Relaxed surfaces of ScTiN2 (Fd-3m)

Miller indices refer to the conventional cell with roughly a = 8.7 Å. A slab's termination, or an adsorbate's site, needn't be the most stable one. Unless it was free, the lattice is the bulk crystal's, which may come from another functional.

A (100) slab (24 N, 12 Sc and 12 Ti atoms), relaxed in r2SCAN:
48
Lattice="6.1533 0 0 0 6.1533 0 0 0 25.8581" pbc="T T F"
N 1.538 1.46 7.502
N 4.615 1.457 7.464
Sc 0.005 3.077 7.498
Sc 3.071 3.077 7.498
N 1.538 4.694 7.502
N 4.615 4.696 7.464
Ti 0.012 0 7.653
Ti 3.064 0 7.653
N 0.05 0 9.614
N 3.027 0 9.614
Ti 1.538 1.58 9.676
Sc 4.615 1.563 9.687
N 0.052 3.077 9.665
N 3.024 3.077 9.665
Ti 1.538 4.573 9.676
Sc 4.615 4.59 9.687
Sc 0.001 0 11.84
Sc 3.076 0 11.84
N 1.538 1.595 11.811
Ti 0.006 3.077 11.833
Ti 3.071 3.077 11.833
N 1.538 4.558 11.811
N 4.615 1.592 11.891
N 4.615 4.561 11.891
N 3.133 0 14.047
N 6.097 0 14.047
Sc 1.538 1.537 14.018
Ti 4.615 1.533 14.025
N 3.131 3.077 13.967
N 6.099 3.077 13.967
Sc 1.538 4.616 14.018
Ti 4.615 4.621 14.025
Ti 3.119 0 16.182
Ti 6.111 0 16.182
N 1.538 1.489 16.244
N 4.615 1.486 16.193
Sc 3.101 3.077 16.171
Sc 6.129 3.077 16.171
N 1.538 4.665 16.244
N 4.615 4.667 16.193
Ti 1.538 1.526 18.205
Ti 1.538 4.627 18.205
N 0.079 0 18.357
N 2.998 0 18.357
Sc 4.615 1.533 18.36
N 0.081 3.077 18.394
N 2.996 3.077 18.394
Sc 4.615 4.62 18.36
